Relaxed point defects in BeCdTe2 (Pna21)

Each is one defect in a periodic cell, named by the atoms that it adds and removes. Nearby atoms may have rearranged, and its site needn't be the most stable one. Unless it was free, the lattice is the bulk crystal's, which may come from another functional.

Sb in place of one Te atom (Be12Cd12SbTe23, charge +1), relaxed in r2SCAN+rVV10:
48
Lattice="-7.3263 0 7.0463 0 -8.6075 7.0463 7.3263 8.6075 7.0463" pbc="T T T"
Te 0.368 0.783 2.429
Be -0.569 -1.192 3.513
Te -0.414 -0.946 5.96
Te 3.321 5.198 6.086
Te -0.736 -5.584 6.333
Te 2.881 1.257 6.364
Te -0.792 3.002 6.377
Cd -3.024 -1.071 6.948
Be 0.51 1.046 7.009
Cd 0.701 -3.261 7.068
Be 4.232 3.174 7.074
Te -3.541 3.472 9.447
Te -3.15 -5.17 9.475
Te 0.385 0.853 9.481
Te 4.083 3.4 9.502
Sb 1.245 -3.476 9.772
Te -2.957 -1.293 9.779
Te 0.697 5.555 9.847
Te -6.592 -3.117 9.857
Te 4.509 -1.156 9.87
Te 4.395 7.309 9.917
Be -4.234 -3.276 10.512
Cd -4.253 -7.506 10.587
Cd -0.57 -5.404 10.603
Cd -4.429 0.991 10.612
Cd 2.983 1.093 10.641
Cd -0.714 3.25 10.6
Cd 6.669 3.152 10.593
Be 3.075 5.343 10.557
Be -0.901 -0.683 10.72
Be 3.366 -3.01 10.793
Te -4.067 -3.432 12.921
Te -0.43 -0.925 13.013
Te 3.218 5.143 12.992
Te -4.442 -7.331 13.388
Te 2.924 1.268 13.419
Te -0.757 3.002 13.385
Be -3.169 -5.375 14.021
Be -6.786 -7.532 14.086
Cd 0.683 -3.32 14.083
Cd -3.043 -1.106 14.109
Be 0.583 1.067 14.071
Be 4.246 3.219 14.072
Cd 0.646 5.353 14.106
Cd 4.385 -1.017 14.189
Te 0.517 0.874 16.504
Be -0.489 -1.043 17.606
Te -0.405 -0.897 20.049
